Relaxed structures from a DFT study of the coincidence interface of Al-terminated θ-CuAl2(001) with N-terminated WC-type TaN(0001)

They can include metastable forms and reference structures, such as a clean host or a free molecule. Learned potentials proposed many of the starting structures, and made any amorphous part.

A slab (Al70Cu35N60Ta45), relaxed in r2SCAN with the first 48 atoms held:
210
Lattice="6.0007 6.0007 0 -12.0015 6.0007 0 0 0 35.717" pbc="T T F"
Ta -8.792 6.501 13.735
Ta 0.441 1.294 13.795
Ta -2.379 2.1 13.822
Ta -5.167 2.895 13.84
Ta 2.414 3.296 13.757
Ta -0.363 4.107 13.834
Ta 4.445 5.267 13.823
Ta -6.003 5.741 13.799
Ta 1.62 6.073 13.835
Ta -3.972 7.672 13.784
Ta -6.811 8.509 13.841
Ta -2.006 9.704 13.82
Ta -4.737 10.483 13.799
Ta -3.17 4.881 13.891
Ta -1.151 6.881 13.871
N -4.884 4.519 15.146
N -5.588 7.357 15.121
N -8.462 8.091 15.143
N -1.157 0.886 15.238
N 0.851 2.896 15.185
N -1.916 3.66 15.179
N 2.834 4.846 15.225
N -7.643 5.353 15.164
N 0.045 5.705 15.175
N -10.352 6.089 15.162
N -2.757 6.54 15.18
N 2.057 7.645 15.2
N -3.585 9.213 15.204
N -6.292 10.122 15.226
N -0.752 8.518 15.394
Al -0.708 2.571 16.224
Al -6.489 4.3 16.178
Al 3.184 6.413 16.22
Al -5.239 8.851 16.199
Al -5.865 11.696 16.21
Al 2.431 3.262 16.335
Cu -4.394 6.072 16.348
Al -8.789 6.513 16.298
Al -2.411 8.03 16.252
Al 0.871 7.958 16.631
Cu -2.256 4.601 16.971
Al 0.235 5.35 17.021
Al -6.303 6.619 17.9
Al -4.516 4.263 17.973
Cu -1.063 0.654 18.059
Cu -2.762 2.56 18.195
Cu -8.434 8.206 18.224
Cu -3.429 9.233 18.165
N -1.25 0.966 6.872
N 0.752 2.966 6.868
N -2.046 3.764 6.893
N -4.841 4.561 6.893
N 2.754 4.969 6.871
N -7.643 5.361 6.866
N -0.044 5.764 6.892
N -10.449 6.165 6.856
N -2.842 6.561 6.894
N -5.645 7.364 6.87
N 1.956 7.764 6.891
N -8.447 8.167 6.856
N -0.841 8.56 6.891
N -3.644 9.363 6.87
N -6.45 10.168 6.864
Ta 0.4 1.318 7.922
Ta -2.397 2.117 7.95
Ta 2.402 3.32 7.919
Ta -0.396 4.116 7.947
Ta 4.402 5.319 7.93
Ta -5.996 5.716 7.936
Ta 1.604 6.117 7.948
Ta -8.799 6.518 7.91
Ta -3.996 7.717 7.936
Ta -6.798 8.519 7.923
Ta -1.995 9.716 7.936
Ta -4.799 10.518 7.921
Ta -5.194 2.914 7.958
Ta -3.193 4.914 7.963
Ta -1.193 6.914 7.96
N -1.178 0.894 9.497
N 0.821 2.897 9.491
N -1.976 3.695 9.518
N -4.768 4.489 9.52
N 2.826 4.899 9.496
N -7.568 5.285 9.492
N 0.027 5.696 9.518
N -10.377 6.09 9.481
N -2.766 6.486 9.522
N -5.571 7.291 9.497
N 2.026 7.694 9.517
N -8.373 8.096 9.481
N -0.768 8.487 9.518
N -3.568 9.287 9.496
N -6.374 10.093 9.49
Ta 0.423 1.292 10.898
Ta -2.374 2.093 10.928
Ta -5.172 2.892 10.938
Ta 2.426 3.294 10.892
Ta -0.375 4.094 10.925
Ta -3.172 4.889 10.946
Ta 4.429 5.293 10.911
Ta -5.971 5.691 10.912
Ta 1.628 6.094 10.926
Ta -8.775 6.49 10.881
Ta -1.169 6.89 10.942
Ta -3.97 7.686 10.911
Ta -6.774 8.494 10.903
Ta -1.968 9.687 10.914
Ta -4.773 10.489 10.899
N 0.82 2.891 12.334
N 2.834 4.899 12.348
N -7.58 5.293 12.337
N -10.388 6.095 12.325
N -5.591 7.309 12.338
N -8.379 8.103 12.321
N -3.571 9.291 12.343
N -1.175 0.89 12.35
N -1.981 3.698 12.382
N -4.779 4.498 12.383
N 0.024 5.701 12.376
N -2.763 6.479 12.382
N 2.022 7.7 12.375
N -0.774 8.499 12.38
N -6.374 10.095 12.353
Cu -10.681 7.282 18.093
Cu 2.154 6.399 18.44
Cu -0.389 3.388 18.523
Cu -6.931 3.856 18.572
Cu -3.798 6.68 18.604
Cu -6.064 9.098 18.553
Al -8.785 5.521 18.879
Al 3.879 4.617 19.252
Al -2.341 4.73 19.577
Al -1.695 7.648 19.568
Al -5.495 11.425 19.678
Al 0.281 5.643 19.88
Al -4.436 2.497 20.045
Al 1.736 2.974 19.966
Al -1.506 1.47 20.165
Al -5.578 5.432 20.168
Al -7.31 7.45 20.264
Al -4.364 8.599 20.284
Cu -9.595 6.628 20.907
Cu -6.54 3.347 21.036
Cu -0.546 3.562 20.986
Cu 2.417 6.318 20.951
Cu -3.501 6.399 21.066
Cu -6.49 9.553 21.075
Al 0.419 1.453 22.22
Al -7.618 5.434 22.16
Al 4.487 5.503 22.186
Al -2.679 2.529 22.273
Al 1.461 4.43 22.345
Al -1.506 5.52 22.269
Al 0.395 7.388 22.317
Al -2.567 8.491 22.289
Al -4.477 10.475 22.291
Al -4.523 4.364 22.374
Al -5.646 7.367 22.393
Al -8.62 8.559 22.395
Cu -0.573 3.468 23.394
Cu -6.587 3.458 23.483
Cu 2.394 6.449 23.482
Cu -9.585 6.474 23.481
Cu -3.552 6.455 23.465
Cu -6.536 9.475 23.595
Al -1.607 1.507 24.428
Al 3.388 4.415 24.488
Al -5.704 11.625 24.492
Al -2.643 4.365 24.55
Al -8.611 4.467 24.557
Al 0.315 5.474 24.597
Al -4.512 8.497 24.601
Al -4.612 2.454 24.691
Al 1.473 2.466 24.681
Al -5.601 5.48 24.665
Al -7.582 7.39 24.677
Al -1.572 7.44 24.65
Cu -0.54 3.407 25.874
Cu -3.572 6.516 25.91
Cu -6.65 3.391 25.953
Al 2.53 6.351 26.191
Al -6.562 9.74 26.358
Cu -2.831 2.701 26.528
Al -10.066 5.919 26.613
Cu -5.778 7.359 26.605
Al -0.753 0.956 26.792
Cu 2.881 4.085 26.877
Al -3.173 9.175 26.851
Al -7.368 5.483 26.963
Al -4.679 4.477 27.104
Al -2.019 5.029 27.092
Cu 0.438 5.349 27.095
Cu -8.257 7.766 27.113
Cu 1.298 2.268 27.181
Cu -1.484 7.392 27.24
Cu 0.979 7.863 27.416
Al -3.741 6.936 28.416
Al -0.491 3.365 28.554
Al -0.77 9.287 28.613
Al 4.572 5.066 28.68
Al -4.771 10.228 28.752
Al -2.672 1.689 28.875
Al -6.509 8.191 28.948
Al 1.865 5.451 29.089
Al 0.591 0.876 29.176
Al 2.738 2.903 29.206
Al -0.838 6.091 29.301
Al -8.653 6.189 29.264
Al -3.152 4.335 29.528
Al -5.832 5.589 29.459

A slab (Al70Cu35N60Ta45), relaxed in r2SCAN with the first 48 atoms held:
210
Lattice="6.0007 6.0007 0 -12.0015 6.0007 0 0 0 34.8024" pbc="T T F"
Ta 0.441 1.294 14.916
Ta -2.379 2.1 14.943
Ta 2.414 3.296 14.878
Ta 4.445 5.267 14.944
Ta -6.003 5.741 14.921
Ta -8.792 6.501 14.856
Ta -3.972 7.672 14.905
Ta -2.006 9.704 14.941
Ta -4.737 10.483 14.92
Ta -5.167 2.895 14.962
Ta -0.363 4.107 14.955
Ta -3.17 4.881 15.012
Ta 1.62 6.073 14.957
Ta -1.151 6.881 14.992
Ta -6.811 8.509 14.962
N -5.588 7.357 16.243
N 0.851 2.896 16.306
N -1.916 3.66 16.3
N -4.884 4.519 16.267
N 2.834 4.846 16.347
N -7.643 5.353 16.286
N 0.045 5.705 16.297
N -10.352 6.089 16.283
N -2.757 6.54 16.302
N 2.057 7.645 16.321
N -8.462 8.091 16.265
N -3.585 9.213 16.325
N -6.292 10.122 16.348
N -1.157 0.886 16.359
N -0.752 8.518 16.515
Al -0.708 2.571 17.345
Al -6.489 4.3 17.299
Al 3.184 6.413 17.341
Al -5.239 8.851 17.32
Al -5.865 11.696 17.332
Al -8.789 6.513 17.419
Al -2.411 8.03 17.373
Al 2.431 3.262 17.457
Cu -4.394 6.072 17.47
Al 0.871 7.958 17.752
Cu -2.256 4.601 18.092
Al 0.235 5.35 18.143
Al -6.303 6.619 19.021
Al -4.516 4.263 19.094
Cu -1.063 0.654 19.18
Cu -2.762 2.56 19.317
Cu -8.434 8.206 19.346
Cu -3.429 9.233 19.286
Al 1.268 4.448 6.509
Al -9.187 4.892 6.522
Al -7.185 6.907 6.515
Al -9.956 7.696 6.515
Al -2.338 8.063 6.508
Al -5.176 8.906 6.523
Al -7.976 9.677 6.516
Al -5.987 11.703 6.52
Al -0.774 2.555 6.623
Al -6.361 4.145 6.614
Al -1.516 5.202 6.622
Al -4.425 6.077 6.616
Al 3.168 6.493 6.624
Al 0.516 7.236 6.622
N -2.762 6.477 7.641
N -0.757 8.482 7.644
N -1.175 0.894 7.657
N 0.848 2.888 7.699
N -1.908 3.695 7.748
N -4.832 4.551 7.734
N 2.832 4.872 7.699
N -7.594 5.304 7.682
N 0.04 5.679 7.716
N -10.377 6.092 7.673
N -5.584 7.312 7.685
N 2.025 7.627 7.747
N -8.374 8.094 7.689
N -3.564 9.284 7.67
N -6.374 10.095 7.679
Ta 0.423 1.29 9.133
Ta -2.389 2.108 9.114
Ta -5.155 2.897 9.103
Ta 2.432 3.288 9.142
Ta -3.179 4.874 9.105
Ta 4.429 5.296 9.136
Ta -5.982 5.701 9.142
Ta -8.779 6.493 9.129
Ta -1.173 6.893 9.141
Ta -3.968 7.692 9.13
Ta -6.773 8.498 9.133
Ta -1.973 9.688 9.13
Ta -4.773 10.492 9.127
Ta -0.366 4.09 9.162
Ta 1.63 6.085 9.162
N -1.182 0.898 10.577
N 0.825 2.889 10.582
N -1.981 3.697 10.585
N -4.774 4.493 10.574
N 2.832 4.895 10.584
N -7.581 5.288 10.574
N 0.018 5.703 10.601
N -10.382 6.092 10.566
N -2.774 6.486 10.579
N -5.573 7.302 10.577
N 2.023 7.699 10.583
N -8.374 8.096 10.57
N -0.768 8.495 10.577
N -3.573 9.292 10.568
N -6.375 10.097 10.572
Ta 0.422 1.29 12.022
Ta -2.375 2.093 12.038
Ta -5.173 2.892 12.041
Ta 2.428 3.293 12.02
Ta -0.376 4.094 12.047
Ta -3.173 4.889 12.049
Ta 4.431 5.294 12.034
Ta -5.97 5.69 12.029
Ta 1.628 6.096 12.047
Ta -8.774 6.488 12.008
Ta -3.967 7.684 12.027
Ta -6.771 8.493 12.028
Ta -1.966 9.685 12.03
Ta -4.772 10.487 12.022
Ta -1.171 6.892 12.051
N 0.82 2.891 13.448
N -7.579 5.292 13.447
N -10.387 6.094 13.438
N -5.589 7.307 13.448
N -8.378 8.101 13.435
N -1.176 0.892 13.46
N -1.983 3.698 13.487
N -4.777 4.496 13.486
N 2.835 4.899 13.461
N 0.024 5.701 13.484
N -2.764 6.478 13.486
N 2.022 7.701 13.481
N -0.772 8.498 13.483
N -3.571 9.29 13.452
N -6.373 10.095 13.464
Cu -10.684 7.288 19.209
Cu -0.401 3.407 19.642
Cu 2.144 6.415 19.566
Cu -6.927 3.843 19.688
Cu -3.795 6.693 19.716
Cu -6.076 9.104 19.664
Al -8.769 5.516 19.981
Al 3.853 4.641 20.435
Al -2.337 4.761 20.693
Al -1.713 7.667 20.729
Al -5.494 11.419 20.782
Al 0.29 5.666 21.025
Al 1.691 2.971 21.059
Al -4.403 2.581 21.225
Al -1.487 1.496 21.296
Al -5.564 5.43 21.294
Al -7.291 7.441 21.371
Al -4.383 8.608 21.398
Cu -9.601 6.64 21.981
Cu -0.564 3.589 22.122
Cu 2.418 6.415 22.098
Cu -6.553 3.365 22.157
Cu -3.501 6.423 22.188
Cu -6.51 9.563 22.178
Al 0.422 1.479 23.336
Al -7.632 5.443 23.283
Al 4.51 5.548 23.297
Al -2.651 2.58 23.448
Al 1.427 4.489 23.405
Al -1.515 5.527 23.422
Al -2.582 8.534 23.428
Al -8.648 8.576 23.413
Al -4.5 10.493 23.392
Al -4.499 4.406 23.519
Al -5.648 7.383 23.518
Al 0.384 7.412 23.463
Cu -9.573 6.488 24.544
Cu -6.573 3.495 24.602
Cu -0.56 3.488 24.558
Cu -3.529 6.494 24.604
Cu 2.41 6.513 24.627
Cu -6.571 9.503 24.696
Al 3.255 4.387 25.418
Al -1.512 1.494 25.604
Al -8.584 4.532 25.742
Al -7.595 7.405 25.71
Al -4.481 8.569 25.679
Al -5.611 11.562 25.664
Al 1.399 2.353 25.799
Al -4.563 2.535 25.784
Al -2.533 4.475 25.788
Al 0.416 5.417 25.81
Al -5.578 5.55 25.781
Al -1.541 7.455 25.776
Cu -6.688 3.451 27.115
Cu -0.43 3.387 27.169
Cu -3.583 6.561 27.16
Al 2.655 6.276 27.401
Al -7.082 9.848 27.459
Cu 2.29 3.885 27.566
Cu -5.841 7.632 27.564
Cu -2.726 2.671 27.659
Al -0.681 0.645 27.954
Al -9.972 5.666 28.042
Al -3.212 9.043 27.99
Al -4.553 4.374 28.067
Al -7.209 5.619 28.071
Cu -8.336 7.775 28.11
Cu -1.377 7.301 28.212
Cu 0.965 7.909 28.164
Cu 1.254 1.93 28.335
Cu 0.417 5.524 28.255
Al -1.956 4.971 28.444

A slab (Al60Cu30N60Ta45), relaxed in r2SCAN with the first 48 atoms held:
195
Lattice="6.0007 6.0007 0 -12.0015 6.0007 0 0 0 33.4533" pbc="T T F"
Ta -8.792 6.501 13.735
Ta 0.441 1.294 13.795
Ta -2.379 2.1 13.822
Ta -5.167 2.895 13.84
Ta 2.414 3.296 13.757
Ta -0.363 4.107 13.834
Ta 4.445 5.267 13.823
Ta -6.003 5.741 13.799
Ta 1.62 6.073 13.835
Ta -3.972 7.672 13.784
Ta -6.811 8.509 13.841
Ta -2.006 9.704 13.82
Ta -4.737 10.483 13.799
Ta -3.17 4.881 13.891
Ta -1.151 6.881 13.871
N -4.884 4.519 15.146
N -5.588 7.357 15.121
N -8.462 8.091 15.143
N -1.157 0.886 15.238
N 0.851 2.896 15.185
N -1.916 3.66 15.179
N 2.834 4.846 15.225
N -7.643 5.353 15.164
N 0.045 5.705 15.175
N -10.352 6.089 15.162
N -2.757 6.54 15.18
N 2.057 7.645 15.2
N -3.585 9.213 15.204
N -6.292 10.122 15.226
N -0.752 8.518 15.394
Al -0.708 2.571 16.224
Al -6.489 4.3 16.178
Al 3.184 6.413 16.22
Al -5.239 8.851 16.199
Al -5.865 11.696 16.21
Al 2.431 3.262 16.335
Cu -4.394 6.072 16.348
Al -8.789 6.513 16.298
Al -2.411 8.03 16.252
Al 0.871 7.958 16.631
Cu -2.256 4.601 16.971
Al 0.235 5.35 17.021
Al -6.303 6.619 17.9
Al -4.516 4.263 17.973
Cu -1.063 0.654 18.059
Cu -2.762 2.56 18.195
Cu -8.434 8.206 18.224
Cu -3.429 9.233 18.165
N -1.252 0.964 6.871
N 0.75 2.965 6.867
N -2.048 3.762 6.892
N -4.843 4.561 6.892
N 2.751 4.967 6.87
N -7.645 5.36 6.865
N -0.046 5.763 6.891
N -10.451 6.165 6.855
N -2.844 6.56 6.893
N -5.647 7.364 6.869
N 1.953 7.763 6.891
N -8.45 8.166 6.855
N -0.844 8.559 6.89
N -3.646 9.363 6.869
N -6.451 10.167 6.862
Ta 0.397 1.319 7.921
Ta -2.4 2.117 7.949
Ta 2.399 3.321 7.918
Ta -0.399 4.117 7.946
Ta 4.399 5.32 7.93
Ta -5.999 5.716 7.935
Ta 1.602 6.118 7.948
Ta -8.801 6.519 7.91
Ta -3.999 7.717 7.935
Ta -6.801 8.519 7.922
Ta -1.998 9.716 7.936
Ta -4.802 10.519 7.92
Ta -5.197 2.915 7.956
Ta -3.195 4.914 7.963
Ta -1.196 6.914 7.96
N -1.18 0.894 9.497
N 0.819 2.897 9.491
N -1.977 3.695 9.519
N -4.77 4.489 9.52
N 2.824 4.9 9.496
N -7.57 5.285 9.493
N 0.025 5.696 9.518
N -10.379 6.09 9.481
N -2.768 6.486 9.522
N -5.573 7.291 9.496
N 2.024 7.694 9.517
N -8.375 8.096 9.481
N -0.77 8.488 9.518
N -3.57 9.287 9.496
N -6.376 10.093 9.49
Ta 0.422 1.291 10.898
Ta -2.375 2.092 10.928
Ta -5.173 2.892 10.938
Ta 2.425 3.294 10.891
Ta -0.376 4.093 10.925
Ta -3.173 4.889 10.946
Ta 4.428 5.293 10.911
Ta -5.972 5.691 10.912
Ta 1.628 6.094 10.926
Ta -8.776 6.49 10.881
Ta -1.17 6.89 10.942
Ta -3.971 7.686 10.911
Ta -6.774 8.494 10.903
Ta -1.969 9.687 10.914
Ta -4.774 10.489 10.899
N -1.176 0.89 12.349
N 0.819 2.891 12.334
N 2.834 4.899 12.348
N -7.581 5.293 12.336
N -10.388 6.095 12.324
N -5.592 7.31 12.338
N -8.38 8.103 12.32
N -3.572 9.291 12.343
N -1.981 3.698 12.381
N -4.779 4.498 12.383
N 0.024 5.701 12.375
N -2.764 6.479 12.382
N 2.021 7.699 12.374
N -0.775 8.499 12.38
N -6.374 10.095 12.353
Cu -10.686 7.294 18.106
Cu -0.392 3.38 18.535
Cu 2.153 6.404 18.45
Cu -6.06 9.061 18.548
Cu -6.934 3.844 18.565
Cu -3.79 6.683 18.594
Al -8.768 5.518 18.842
Al 3.882 4.608 19.171
Al -2.331 4.751 19.563
Al -1.677 7.621 19.553
Al -5.47 11.371 19.583
Al 0.288 5.609 19.893
Al 1.721 2.994 19.967
Al -4.327 2.532 20.126
Al -1.499 1.439 20.186
Al -5.565 5.41 20.166
Al -7.292 7.412 20.245
Al -4.345 8.583 20.277
Cu -9.607 6.63 20.849
Cu -6.512 3.308 21.012
Cu -0.571 3.538 21.022
Cu 2.43 6.287 20.961
Cu -6.498 9.548 21.009
Cu -3.496 6.397 21.075
Al -7.627 5.376 22.102
Al 0.415 1.457 22.212
Al 4.508 5.492 22.208
Al -4.482 10.492 22.214
Al 1.418 4.446 22.347
Al -1.522 5.489 22.289
Al 0.403 7.353 22.3
Al -2.546 8.465 22.296
Al -8.633 8.592 22.299
Al -2.609 2.491 22.378
Al -4.476 4.353 22.372
Al -5.61 7.327 22.366
Cu -9.548 6.473 23.356
Cu -6.531 9.459 23.426
Cu -6.567 3.448 23.464
Cu -0.571 3.456 23.486
Cu 2.457 6.427 23.457
Cu -3.536 6.451 23.508
Al -1.491 1.383 24.647
Al -4.511 2.479 24.644
Al 1.499 2.504 24.597
Al -8.607 4.424 24.592
Al 3.416 4.395 24.622
Al -7.507 7.387 24.559
Al -4.481 8.533 24.634
Al -5.592 11.517 24.568
Al -2.599 4.403 24.696
Al -5.617 5.492 24.651
Al 0.399 5.506 24.692
Al -1.501 7.409 24.688
Cu -9.55 6.455 25.838
Cu -6.575 3.455 25.943
Cu -6.547 9.457 25.882
Cu -0.549 3.45 25.976
Cu 2.467 6.417 25.96
Cu -3.556 6.461 25.982
Al -5.672 7.374 26.839
Al 0.418 1.369 26.861
Al -2.646 2.512 26.891
Al 1.595 4.288 26.877
Al -4.49 4.36 26.889
Al -7.515 5.543 26.853
Al 4.578 5.528 26.851
Al -1.438 5.566 26.91
Al 0.413 7.402 26.918
Al -8.553 8.445 26.869
Al -2.701 8.601 26.882
Al -4.532 10.46 26.877
